Relaxed structures from a DFT study of gaseous AlMe2(NCO); name: (isocyanato)dimethylaluminium

They can include metastable forms and fragments. An ion may have rearranged or come apart. Learned potentials proposed many of the starting structures.

The neutral form of AlMe2(NCO) (1 Al, 3 C, 6 H, 1 N and 1 O atoms, singlet), relaxed in ωB97X-D3(BJ):
12
pbc="F F F"
Al -0.033 -0.072 -0.03
C 0.458 -0.578 -1.84
H -0.023 -1.502 -2.17
H 1.542 -0.712 -1.926
H 0.189 0.213 -2.549
C -1.25 -1.011 1.158
H -2.057 -0.35 1.489
H -1.703 -1.891 0.695
H -0.729 -1.34 2.064
O 1.686 3.403 1.458
C 1.205 2.421 1.039
N 0.714 1.419 0.612

The cation of AlMe2(NCO) (1 Al, 3 C, 6 H, 1 N and 1 O atoms, charge +1, doublet), relaxed in ωB97X-D3(BJ):
12
pbc="F F F"
Al 0.236 0.177 -0.166
C 0.33 -0.79 -1.836
H 0.614 -1.829 -1.66
H 1.095 -0.289 -2.438
H -0.632 -0.755 -2.35
C -1.302 -0.881 1.006
H -1.951 -0.011 1.123
H -1.661 -1.701 0.392
H -0.639 -1.122 1.839
O 1.745 3.297 1.973
C 1.312 2.416 1.374
N 0.854 1.486 0.743

The anion of AlMe2(NCO) (1 Al, 3 C, 6 H, 1 N and 1 O atoms, charge -1, doublet), relaxed in ωB97X-D3(BJ):
12
pbc="F F F"
Al 0.511 -0.516 0.216
C 0.41 -0.566 -1.784
H 0.171 -1.57 -2.154
H 1.348 -0.254 -2.257
H -0.38 0.114 -2.136
C -1.235 -0.972 1.086
H -2.021 -0.291 0.727
H -1.551 -1.996 0.853
H -1.193 -0.88 2.177
O 1.722 3.357 1.486
C 1.314 2.306 1.091
N 0.903 1.27 0.695
